Crystal record: Sr12AgPt3 (R-3)

Sr12AgPt3 was built from Sr3Pt (R-3c; itself a constructed crystal) by replacing 25% of the Pt by Ag in an ordered pattern.

The geometry is from r2SCAN (VASP, 450 eV cutoff) under symmetry constraints. Values from PBEsol (VASP) and the machine-learned potential MACE-MPA-0 follow a separate relaxation.

Computing times, on virtual CPUs of a shared AMD EPYC server
Method | k-points | One run
r2SCAN (VASP) | 5×5×5 | 3.1 min on 16 CPUs
PBEsol (VASP) | 5×5×5 | 2.5 min on 8 CPUs
MACE-MPA-0 | n/a | under 1 s on 1 CPU
One run is the wall time to compute the 16-atom cell from scratch, at fixed geometry with those k-points, plus any analysis of its bands, orbitals and charges, which differs between methods.

The density of states is a broadened average over interpolated bands, and can be 20% or more from the value at the Fermi level itself.

The crystal is trigonal (R-3). Its primitive cell in fractional coordinates:
a, b, c = 7.517, 7.517, 15.055 Å; α, β, γ = 75.54°, 104.46°, 120°
Sr 0.4601 0.2197 0.3812
Sr 0.9723 0.7224 0.873
Sr 0.0399 0.2803 0.1188
Sr 0.5277 0.7776 0.627
Sr 0.1408 0.5399 0.3812
Sr 0.6231 0.0277 0.873
Sr 0.3592 0.9601 0.1188
Sr 0.8769 0.4723 0.627
Sr 0.7803 0.8592 0.3812
Sr 0.2776 0.3769 0.873
Sr 0.7197 0.6408 0.1188
Sr 0.2224 0.1231 0.627
Ag 0.75 0.25 0.25
Pt 0.25 0.75 0.75
Pt 0.9985 0.0015 0.9955
Pt 0.5015 0.4985 0.5045

Property | r2SCAN | PBEsol | MACE-MPA-0
Formation energy (eV/atom) | −0.457 | −0.386 | −0.445
Volume per atom (Å³) | 44.09 | 41.79 | 43.92
Bulk modulus (GPa) | n/a | n/a | 18
Density of states within 0.4 eV of E_F (states/eV per atom) | 0.70 | 0.71 | n/a

It has no band gap in r2SCAN.

At 0 K, MACE-MPA-0 finds no imaginary vibration in a supercell of 64 atoms. Its r2SCAN energy of mixing from Sr3Pt and Sr3Ag in the R-3c structure is −5 meV/atom.